Relaxed crystal structures

Ni2GeSi (Pmc21), relaxed in r2SCAN:
{"group": "Pmc2_1", "cell": {"a": 3.388, "b": 5.701, "c": 5.218}, "sites": [["Ni", "2a", 0, 0.9369, 0.006], ["Ni", "2b", 0.5, 0.557, 0.9943], ["Si", "2a", 0, 0.3357, 0.1895], ["Ge", "2b", 0.5, 0.1666, 0.8195]]}

Ni18SiSb17 (P-62m), relaxed in r2SCAN:
{"group": "P-62m", "cell": {"a": 6.766, "c": 15.312}, "sites": [["Ni", "6i", 0.3154, 0, 0.0801], ["Ni", "6i", 0.3356, 0, 0.2479], ["Ni", "6i", 0.3326, 0, 0.4161], ["Si", "1a", 0, 0, 0], ["Sb", "2c", "1/3", "2/3", 0], ["Sb", "2e", 0, 0, 0.3305], ["Sb", "4h", "1/3", "2/3", 0.3325], ["Sb", "6i", 0.6658, 0, 0.1638], ["Sb", "3g", 0.667, 0, 0.5]]}

Ni6BiSb5 (P-62m), relaxed in r2SCAN:
{"group": "P-62m", "cell": {"a": 6.857, "c": 5.155}, "sites": [["Ni", "6i", 0.3425, 0, 0.2527], ["Bi", "1a", 0, 0, 0], ["Sb", "2c", "1/3", "2/3", 0], ["Sb", "3g", 0.67, 0, 0.5]]}

Ni8Ge7Si (Pm), relaxed in r2SCAN:
{"group": "Pm", "cell": {"a": 10.593, "b": 3.427, "c": 5.78, "beta": 90.02}, "sites": [["Ni", "1a", 0.004, 0, 0.197], ["Ni", "1a", 0.5004, 0, 0.1911], ["Ni", "1a", 0.248, 0, 0.3151], ["Ni", "1a", 0.7526, 0, 0.3085], ["Ni", "1b", 0.495, 0.5, 0.8088], ["Ni", "1b", 1.0011, 0.5, 0.8003], ["Ni", "1b", 0.2403, 0.5, 0.6867], ["Ni", "1b", 0.7476, 0.5, 0.6924], ["Si", "1a", 0.0929, 0, 0.5834], ["Ge", "1a", 0.5941, 0, 0.5861], ["Ge", "1a", 0.3416, 0, 0.9129], ["Ge", "1a", 0.8467, 0, 0.9141], ["Ge", "1b", 0.4027, 0.5, 0.4155], ["Ge", "1b", 0.9067, 0.5, 0.4168], ["Ge", "1b", 0.1546, 0.5, 0.0869], ["Ge", "1b", 0.6544, 0.5, 0.0854]]}

Ni18SiSb17 (Cm), relaxed in r2SCAN:
{"group": "Cm", "cell": {"a": 6.752, "b": 11.797, "c": 15.368, "beta": 90.09}, "sites": [["Ni", "2a", 0, 0, 0], ["Ni", "2a", 0.0009, 0, 0.1703], ["Ni", "2a", 0.0044, 0, 0.3381], ["Ni", "2a", 0.3483, 0, 0.584], ["Ni", "2a", 0.9775, 0, 0.5077], ["Ni", "2a", 0.9896, 0, 0.6706], ["Ni", "4b", 0.0003, 0.3323, 0.3368], ["Ni", "4b", 0.0007, 0.3339, 0.0041], ["Ni", "4b", 0.0011, 0.3343, 0.1702], ["Ni", "4b", 0.0094, 0.3423, 0.6688], ["Ni", "4b", 0.0103, 0.3379, 0.5036], ["Ni", "4b", 0.4977, 0.1677, 0.8364], ["Si", "2a", 0.6833, 0, 0.5898], ["Sb", "2a", 0.3239, 0, 0.7563], ["Sb", "2a", 0.3345, 0, 0.085], ["Sb", "2a", 0.3361, 0, 0.4172], ["Sb", "2a", 0.6679, 0, 0.2544], ["Sb", "2a", 0.6705, 0, 0.9192], ["Sb", "4b", 0.1569, 0.1762, 0.5891], ["Sb", "4b", 0.1634, 0.1658, 0.9213], ["Sb", "4b", 0.1666, 0.1671, 0.2527], ["Sb", "4b", 0.3353, 0.3338, 0.0854], ["Sb", "4b", 0.3367, 0.3332, 0.4213], ["Sb", "4b", 0.3369, 0.3349, 0.7516]]}

Ni18SiSb17 (Cm), relaxed in r2SCAN:
{"group": "Cm", "cell": {"a": 6.799, "b": 11.902, "c": 15.177, "beta": 90.17}, "sites": [["Ni", "2a", 0, 0, 0], ["Ni", "2a", 0.0009, 0, 0.8299], ["Ni", "2a", 0.0032, 0, 0.487], ["Ni", "2a", 0.3754, 0, 0.4193], ["Ni", "2a", 0.9912, 0, 0.6606], ["Ni", "2a", 0.9979, 0, 0.1848], ["Ni", "4b", 0.0002, 0.3352, 0.1621], ["Ni", "4b", 0.001, 0.3331, 0.3324], ["Ni", "4b", 0.0023, 0.3324, 0.6639], ["Ni", "4b", 0.4964, 0.1699, 0.4994], ["Ni", "4b", 0.4992, 0.1669, 0.8304], ["Ni", "4b", 0.4997, 0.1667, 0.9976], ["Si", "2a", 0.0993, 0, 0.3448], ["Sb", "2a", 0.3295, 0, 0.0836], ["Sb", "2a", 0.3337, 0, 0.7452], ["Sb", "2a", 0.6503, 0, 0.2537], ["Sb", "2a", 0.6576, 0, 0.5721], ["Sb", "2a", 0.6653, 0, 0.9138], ["Sb", "4b", 0.1655, 0.1665, 0.9144], ["Sb", "4b", 0.1669, 0.1623, 0.5764], ["Sb", "4b", 0.1759, 0.1774, 0.2456], ["Sb", "4b", 0.326, 0.3277, 0.4172], ["Sb", "4b", 0.3338, 0.3335, 0.7461], ["Sb", "4b", 0.3376, 0.337, 0.082]]}
